Relaxed structures: Nb6Mo

In Nb6Mo, every Mo atom was replaced by V, Cr or W. Each began in the structure of Nb6Mo, and the atoms and the lattice relaxed within its symmetry.

Nb6Mo (C2/m), relaxed in PBEsol (GPAW):
{"group": "C2/m", "cell": {"a": 10.274, "b": 3.237, "c": 7.272, "beta": 98.27}, "sites": [["Mo", "2a", 0, 0, 0], ["Nb", "4i", 0.0701, 0.5, 0.7195], ["Nb", "4i", 0.1435, 0, 0.4306], ["Nb", "4i", 0.2087, 0.5, 0.1397]]}

Nb6V (C2/m), relaxed in PBEsol (GPAW):
{"group": "C2/m", "cell": {"a": 10.202, "b": 3.234, "c": 7.236, "beta": 98.5}, "sites": [["Nb", "4i", 0.0686, 0.5, 0.721], ["Nb", "4i", 0.1431, 0, 0.4265], ["Nb", "4i", 0.2113, 0.5, 0.1382], ["V", "2a", 0, 0, 0]]}

Nb6Cr (C2/m), relaxed in PBEsol (GPAW):
{"group": "C2/m", "cell": {"a": 10.167, "b": 3.206, "c": 7.198, "beta": 98.5}, "sites": [["Cr", "2a", 0, 0, 0], ["Nb", "4i", 0.0685, 0.5, 0.7255], ["Nb", "4i", 0.1437, 0, 0.4297], ["Nb", "4i", 0.2055, 0.5, 0.1362]]}

Nb6W (C2/m), relaxed in PBEsol (GPAW):
{"group": "C2/m", "cell": {"a": 10.287, "b": 3.24, "c": 7.275, "beta": 98.17}, "sites": [["Nb", "4i", 0.0698, 0.5, 0.7185], ["Nb", "4i", 0.1435, 0, 0.4288], ["Nb", "4i", 0.2106, 0.5, 0.14], ["W", "2a", 0, 0, 0]]}
